Relaxed crystal structures

BiNi2TiO6 (C2/m), relaxed in r2SCAN+U+rVV10:
{"group": "C2/m", "cell": {"a": 9.207, "b": 8.545, "c": 7.846, "beta": 124.04}, "sites": [["Bi", "4e", 0.25, 0.25, 0], ["Ni", "2c", 0, 0, 0.5], ["Ni", "2d", 0, 0.5, 0.5], ["Ni", "4f", 0.25, 0.25, 0.5], ["Ti", "4i", 0.1179, 0, 0.2261], ["O", "4g", 0, 0.1508, 0], ["O", "4i", 0.2766, 0, 0.9691], ["O", "8j", 0.0435, 0.1435, 0.3559], ["O", "8j", 0.185, 0.3556, 0.6557]]}

BiNi2TiO6 (C2), relaxed in r2SCAN+U+rVV10:
{"group": "C2", "cell": {"a": 5.127, "b": 8.866, "c": 5.583, "beta": 107.23}, "sites": [["Bi", "2a", 0, 0, 0], ["Ni", "2b", 0, 0.1639, 0.5], ["Ni", "2b", 0, 0.4923, 0.5], ["Ti", "2b", 0, 0.8146, 0.5], ["O", "4c", 0.2187, 0.9867, 0.7049], ["O", "4c", 0.2336, 0.661, 0.7026], ["O", "4c", 0.2487, 0.8342, 0.2955]]}

BiNi2TiO6 (R-3), relaxed in r2SCAN+U+rVV10:
{"group": "R-3", "cell": {"a": 5.132, "c": 61.321}, "sites": [["Bi", "6c", 0, 0, 0.3506], ["Bi", "6c", 0, 0, 0.0533], ["Ni", "6c", 0, 0, 0.7234], ["Ni", "6c", 0, 0, 0.0986], ["Ni", "6c", 0, 0, 0.4222], ["Ni", "6c", 0, 0, 0.1626], ["Ti", "6c", 0, 0, 0.4685], ["Ti", "6c", 0, 0, 0.7913], ["O", "18f", 0.9694, 0.3209, 0.0335], ["O", "18f", 0.6866, 0.0094, 0.0739], ["O", "18f", 0.6301, 0.6499, 0.1124], ["O", "18f", 0.3697, 0.3503, 0.1476]]}

BiNi2TiO6 (P1), relaxed in r2SCAN+U+rVV10:
{"group": "P1", "cell": {"a": 5.211, "b": 5.194, "c": 10.054, "alpha": 85.2, "beta": 98.74, "gamma": 120.14}, "sites": [["Ti", "1a", 0.658, 0.333, 0.975], ["Ti", "1a", 0.3391, 0.6689, 0.0276], ["O", "1a", 0.5843, -0.0083, 0.8952], ["O", "1a", 0.9776, 0.6333, 0.8951], ["O", "1a", 0.3346, 0.3763, 0.8946], ["O", "1a", 0.3892, 0.0082, 0.1129], ["O", "1a", 0.0164, 0.3475, 0.1119], ["O", "1a", 0.6776, 0.6375, 0.1118], ["Ni", "1a", 0.0522, -0.0052, 0.2129], ["Ni", "1a", 0.7345, 0.331, 0.2389], ["O", "1a", 0.7832, 0.013, 0.3579], ["O", "1a", 0.0775, 0.6674, 0.3575], ["O", "1a", 0.4243, 0.3003, 0.355], ["Bi", "1a", 0.4621, -0.0211, 0.486], ["Ni", "1a", 0.1345, 0.3244, 0.4759], ["Ni", "1a", 0.794, 0.6524, 0.4775], ["O", "1a", 0.1481, -0.0131, 0.5891], ["O", "1a", 0.502, 0.6416, 0.5885], ["O", "1a", 0.841, 0.321, 0.5898], ["Bi", "1a", 0.9445, 0.0088, 0.7779]]}

BiNi2TiO6 (Pnma), relaxed in r2SCAN+U+rVV10:
{"group": "Pnma", "cell": {"a": 9.445, "b": 8.666, "c": 10.758}, "sites": [["Bi", "8d", 0.7468, 0.5476, 0.6567], ["Ti", "4c", 0.3954, 0.25, 0.0972], ["Ni", "8d", 0.4206, 0.5871, 0.1017], ["Ti", "4c", 0.4355, 0.25, 0.6301], ["Ni", "8d", 0.4377, 0.5869, 0.6085], ["O", "4c", 0.2101, 0.25, 0.1498], ["O", "8d", 0.2002, 0.5883, 0.1615], ["O", "4c", 0.1042, 0.25, 0.4865], ["O", "8d", 0.119, 0.5755, 0.4831], ["O", "4c", 0.5244, 0.25, 0.7905], ["O", "8d", 0.5381, 0.5845, 0.7902], ["O", "4c", 0.4101, 0.25, 0.4415], ["O", "8d", 0.4197, 0.5866, 0.422]]}

BiNi2TiO6 (Pnma), relaxed in r2SCAN+U+rVV10:
{"group": "Pnma", "cell": {"a": 9.127, "b": 8.717, "c": 11.204}, "sites": [["Bi", "8d", 0.7541, 0.5585, 0.664], ["Ni", "4c", 0.4049, 0.25, 0.0881], ["Ti", "8d", 0.4127, 0.5831, 0.1046], ["Ni", "4c", 0.4485, 0.25, 0.6233], ["Ni", "8d", 0.4349, 0.5881, 0.6014], ["O", "4c", 0.1936, 0.25, 0.1371], ["O", "8d", 0.2037, 0.5705, 0.1508], ["O", "4c", 0.1184, 0.25, 0.4831], ["O", "8d", 0.116, 0.5718, 0.4694], ["O", "4c", 0.5365, 0.25, 0.7952], ["O", "8d", 0.5352, 0.5773, 0.7924], ["O", "4c", 0.4286, 0.25, 0.4331], ["O", "8d", 0.4221, 0.5676, 0.4211]]}

BiNi2TiO6 (Pbcn), relaxed in r2SCAN+U+rVV10:
{"group": "Pbcn", "cell": {"a": 8.785, "b": 9.881, "c": 10.111}, "sites": [["Bi", "8d", 0.3018, 0.3845, 0.2514], ["Ni", "8d", 0.0011, 0.1348, 0.0744], ["Ti", "8d", 0.3442, 0.124, 0.0655], ["Ni", "8d", 0.6671, 0.1359, 0.0668], ["O", "4c", 0, 0.0416, 0.25], ["O", "8d", 0.3354, 0.0644, 0.2421], ["O", "4b", 0, 0.5, 0], ["O", "8d", 0.3228, 0.5076, -0.0008], ["O", "8d", 0.0078, 0.232, 0.6043], ["O", "8d", 0.3207, 0.2371, 0.6059], ["O", "8d", 0.6647, 0.2283, 0.6091]]}

BiNi2TiO6 (P212121), relaxed in r2SCAN+U+rVV10:
{"group": "P2_12_12_1", "cell": {"a": 9.217, "b": 8.772, "c": 10.833}, "sites": [["Bi", "4a", 0.7473, 0.5475, 0.4138], ["Bi", "4a", 0.7463, 0.9462, 0.403], ["Ti", "4a", 0.4076, 0.2488, 0.85], ["Ni", "4a", 0.4222, 0.5883, 0.851], ["Ni", "4a", 0.4171, 0.9143, 0.8505], ["Ti", "4a", 0.4376, 0.248, 0.3804], ["Ni", "4a", 0.4316, 0.5901, 0.3587], ["Ni", "4a", 0.4342, 0.9147, 0.353], ["O", "4a", 0.2141, 0.2446, 0.8967], ["O", "4a", 0.2165, 0.5887, 0.9033], ["O", "4a", 0.2053, 0.9139, 0.9087], ["O", "4a", 0.109, 0.2611, 0.2324], ["O", "4a", 0.1156, 0.5677, 0.2376], ["O", "4a", 0.1104, 0.9092, 0.2167], ["O", "4a", 0.5211, 0.2425, 0.5383], ["O", "4a", 0.5317, 0.5968, 0.536], ["O", "4a", 0.5325, 0.9198, 0.5423], ["O", "4a", 0.4109, 0.2543, 0.1902], ["O", "4a", 0.4213, 0.5883, 0.1741], ["O", "4a", 0.4241, 0.9148, 0.1663]]}

BiNi2TiO6 (R3), relaxed in r2SCAN+U+rVV10:
{"group": "R3", "cell": {"a": 5.278, "c": 13.781}, "sites": [["Ti", "3a", 0, 0, 0], ["Bi", "3a", 0, 0, 0.2696], ["Ni", "3a", 0, 0, 0.4883], ["Ni", "3a", 0, 0, 0.789], ["O", "9b", 0.0349, 0.3374, 0.059], ["O", "9b", 0.6352, 0.9234, 0.5586]]}

BiNi2TiO6 (R3), relaxed in r2SCAN+U+rVV10:
{"group": "R3", "cell": {"a": 5.239, "c": 28.02}, "sites": [["Ni", "3a", 0, 0, 0.995], ["Ti", "3a", 0, 0, 0.2421], ["Ti", "3a", 0, 0, 0.4963], ["Bi", "3a", 0, 0, 0.7457], ["Ni", "3a", 0, 0, 0.1431], ["Ni", "3a", 0, 0, 0.3914], ["Bi", "3a", 0, 0, 0.6326], ["Ni", "3a", 0, 0, 0.8918], ["O", "9b", 0.9682, 0.6372, 0.0271], ["O", "9b", 0.3423, 0.0988, 0.2744], ["O", "9b", 0.9642, 0.6609, 0.5254], ["O", "9b", 0.3778, 0.0342, 0.7776]]}

BiNi2TiO6 (R3), relaxed in r2SCAN+U+rVV10:
{"group": "R3", "cell": {"a": 5.223, "c": 113.873}, "sites": [["Ni", "3a", 0, 0, 0.9954], ["Bi", "3a", 0, 0, 0.0606], ["Ni", "3a", 0, 0, 0.1291], ["Ti", "3a", 0, 0, 0.1898], ["Ni", "3a", 0, 0, 0.2479], ["Ti", "3a", 0, 0, 0.3066], ["Ni", "3a", 0, 0, 0.373], ["Bi", "3a", 0, 0, 0.4385], ["Ni", "3a", 0, 0, 0.5027], ["Ti", "3a", 0, 0, 0.5622], ["Ni", "3a", 0, 0, 0.6201], ["Bi", "3a", 0, 0, 0.6826], ["Ni", "3a", 0, 0, 0.751], ["Bi", "3a", 0, 0, 0.8166], ["Ni", "3a", 0, 0, 0.8755], ["Ti", "3a", 0, 0, 0.9346], ["Bi", "3a", 0, 0, 0.0334], ["Ni", "3a", 0, 0, 0.1019], ["Ni", "3a", 0, 0, 0.1652], ["Ti", "3a", 0, 0, 0.2234], ["Ni", "3a", 0, 0, 0.2821], ["Ni", "3a", 0, 0, 0.3457], ["Bi", "3a", 0, 0, 0.4113], ["Ni", "3a", 0, 0, 0.4783], ["Ni", "3a", 0, 0, 0.5374], ["Ti", "3a", 0, 0, 0.5957], ["Bi", "3a", 0, 0, 0.6552], ["Ni", "3a", 0, 0, 0.7239], ["Bi", "3a", 0, 0, 0.7889], ["Ti", "3a", 0, 0, 0.8511], ["Ni", "3a", 0, 0, 0.9097], ["Ti", "3a", 0, 0, 0.9688], ["O", "9b", 0.9716, 0.6427, 0.0033], ["O", "9b", 0.3659, 0.0871, 0.0699], ["O", "9b", 0.9713, 0.6399, 0.1369], ["O", "9b", 0.3503, 0.0375, 0.197], ["O", "9b", 0.9807, 0.6279, 0.2562], ["O", "9b", 0.3497, 0.1024, 0.3149], ["O", "9b", 0.9769, 0.65, 0.3814], ["O", "9b", 0.3651, 0.093, 0.448], ["O", "9b", 0.9837, 0.6285, 0.5114], ["O", "9b", 0.3517, 0.038, 0.5693], ["O", "9b", 0.984, 0.6368, 0.6287], ["O", "9b", 0.3673, 0.0863, 0.6918], ["O", "9b", 0.9766, 0.6501, 0.7594], ["O", "9b", 0.3758, 0.03, 0.8243], ["O", "9b", 0.9806, 0.6282, 0.8839], ["O", "9b", 0.3513, 0.0362, 0.9416]]}

BiNi2TiO6 (R-3), relaxed in r2SCAN+U+rVV10:
{"group": "R-3", "cell": {"a": 5.224, "c": 56.461}, "sites": [["Ti", "6c", 0, 0, 0.337], ["Ti", "6c", 0, 0, 0.1613], ["Bi", "6c", 0, 0, 0.0369], ["Bi", "6c", 0, 0, 0.0926], ["Ni", "6c", 0, 0, 0.7165], ["Ni", "6c", 0, 0, 0.4146], ["Ni", "6c", 0, 0, 0.4642], ["Ni", "6c", 0, 0, 0.7897], ["O", "18f", 0.653, 0.8909, 0.3544], ["O", "18f", 0.0336, 0.3643, 0.7317], ["O", "18f", 0.6192, 0.9719, 0.1064], ["O", "18f", 0.0131, 0.3702, 0.4808]]}

BiNi2TiO6 (P21), relaxed in r2SCAN+U+rVV10:
{"group": "P2_1", "cell": {"a": 5.188, "b": 20.174, "c": 5.189, "beta": 119.8}, "sites": [["Ti", "2a", 0.4964, 0.9875, 0.3193], ["Ti", "2a", 0.1675, 0.0133, 0.6568], ["O", "2a", 0.4513, 0.948, -0.0219], ["O", "2a", 0.8389, 0.9475, 0.6221], ["O", "2a", 0.1999, 0.9483, 0.3655], ["O", "2a", 0.1953, 0.0556, 0.0005], ["O", "2a", 0.8222, 0.0544, 0.3405], ["O", "2a", 0.4821, 0.055, 0.6298], ["Ni", "2a", 0.8264, 0.1049, -0.0106], ["Ni", "2a", 0.5078, 0.1176, 0.3285], ["O", "2a", 0.5336, 0.1769, 0.0095], ["O", "2a", 0.8012, 0.1764, 0.6514], ["O", "2a", 0.1587, 0.1741, 0.2934], ["Bi", "2a", 0.1638, 0.2321, -0.0377], ["Ni", "2a", 0.8325, 0.2428, 0.3041], ["Ni", "2a", 0.5001, 0.2424, 0.6419], ["O", "2a", 0.842, 0.2934, -0.0265], ["O", "2a", 0.1655, 0.2912, 0.6405], ["O", "2a", 0.4887, 0.292, 0.2986], ["Bi", "2a", 0.1673, 0.3902, 0.0182]]}

BiNi2TiO6 (R-3), relaxed in r2SCAN+U+rVV10:
{"group": "R-3", "cell": {"a": 5.198, "c": 57.757}, "sites": [["Bi", "6c", 0, 0, 0.0463], ["Bi", "6c", 0, 0, 0.24], ["Ni", "6c", 0, 0, 0.1241], ["Ni", "6c", 0, 0, 0.2904], ["Ni", "6c", 0, 0, 0.4168], ["Ni", "6c", 0, 0, 0.4649], ["Ti", "6c", 0, 0, 0.172], ["Ti", "6c", 0, 0, 0.3385], ["O", "18f", 0.0137, 0.3693, 0.5188], ["O", "18f", 0.0152, 0.6187, 0.9804], ["O", "18f", 0.0148, 0.3058, 0.267], ["O", "18f", 0.0257, 0.6466, 0.2259]]}

BiNi2TiO6 (P31c), relaxed in r2SCAN+U+rVV10:
{"group": "P31c", "cell": {"a": 5.198, "c": 19.251}, "sites": [["Bi", "2b", "1/3", "2/3", 0.1389], ["Bi", "2a", 0, 0, 0.2804], ["Ni", "2b", "1/3", "2/3", 0.3727], ["Ni", "2a", 0, 0, 0.1296], ["Ni", "2b", "1/3", "2/3", 0.7506], ["Ni", "2b", "1/3", "2/3", 0.8948], ["Ti", "2a", 0, 0, 0.485], ["Ti", "2b", "1/3", "2/3", 0.5164], ["O", "6c", 0.318, 0.0489, 0.0597], ["O", "6c", 0.9857, 0.6941, 0.1996], ["O", "6c", 0.9744, 0.3533, 0.3229], ["O", "6c", 0.6532, 0.9655, 0.4444]]}
